Relaxed point defects in Ni3Si2 (Pnma)

Each is one defect in a periodic cell, named by the atoms that it adds and removes. Nearby atoms may have rearranged, and its site needn't be the most stable one. Unless it was free, the lattice is the bulk crystal's, which may come from another functional.

One interstitial C atom (CNi48Si32), relaxed in PBEsol with the lattice free:
81
Lattice="6.4521 -0.0363 7.442 6.4115 0.0092 -7.4069 6.411 9.6367 -0.0125" pbc="T T T"
Si 9.995 5.969 -6.764
Ni 7.931 2.401 -6.479
Si 12.325 8.337 -6.251
Ni 9.08 1.164 -4.697
Si 9.005 3.605 -4.747
Ni 9.07 6.007 -4.706
Ni 11.217 4.793 -4.617
Ni 11.248 9.623 -4.575
Si 6.818 1.173 -4.502
Ni 11.268 7.196 -4.502
Si 6.017 3.643 -3.063
Si 12.455 3.592 -3.027
Ni 7.978 2.401 -2.873
Ni 8.028 7.189 -2.871
Ni 14.353 7.215 -2.85
Si 12.395 8.471 -2.946
Ni 8.02 0.014 -2.773
Ni 10.187 3.615 -2.756
Ni 8.024 4.813 -2.827
Si 3.792 1.218 -2.693
Si 10.138 1.252 -2.699
Si 10.209 6.014 -2.681
Ni 10.109 8.464 -2.742
Si 6.991 1.21 -1.019
Ni 6.977 3.588 -0.986
Ni 13.392 3.556 -0.964
Ni 4.838 4.871 -0.974
Si 7.038 5.987 -1.021
Si 13.442 6.002 -1.023
Ni 7.077 8.303 -0.96
Ni 4.842 0.007 -0.939
Ni 4.777 2.42 -0.888
Ni 11.13 2.406 -0.863
Ni 11.245 4.828 -0.921
Ni 11.232 7.221 -0.917
Ni 13.417 8.411 -0.932
Si 9.218 3.645 -0.7
Si 9.285 8.424 -0.638
Si 15.658 8.457 -0.628
C 17.423 9.14 0.025
Si 3.546 1.203 0.633
Si 9.968 1.131 0.673
Si 10.029 5.973 0.697
Ni 12.203 1.028 0.823
Ni 7.997 2.374 0.909
Ni 8.004 4.767 0.927
Ni 14.433 4.767 0.904
Ni 12.282 6.009 0.946
Ni 8.06 7.184 0.916
Ni 14.475 7.189 0.901
Ni 7.987 9.592 0.905
Ni 14.353 9.605 0.944
Ni 5.782 1.17 0.969
Si 5.801 3.596 0.995
Si 12.217 3.564 0.993
Ni 5.836 5.999 0.955
Si 12.193 8.426 1.033
Si 9.059 3.571 2.676
Si 9.033 8.413 2.688
Si 15.433 8.384 2.697
Ni 9.103 1.135 2.756
Ni 4.783 2.409 2.776
Ni 11.281 2.356 2.756
Ni 11.233 4.77 2.772
Ni 9.065 5.974 2.766
Ni 11.192 7.207 2.757
Ni 4.936 -0.016 2.98
Si 6.846 1.317 2.96
Si 6.818 5.91 3.003
Si 13.248 5.944 2.989
Si 12.46 8.131 4.383
Ni 14.288 9.601 4.549
Ni 8.095 2.384 4.591
Ni 10.24 3.585 4.66
Ni 8.062 4.799 4.654
Si 10.241 6.006 4.745
Ni 10.133 8.34 4.687
Ni 5.36 0.139 5.826
Si 7.296 1.197 6.438
Ni 11.23 7.312 6.598
Si 9.247 3.592 6.719
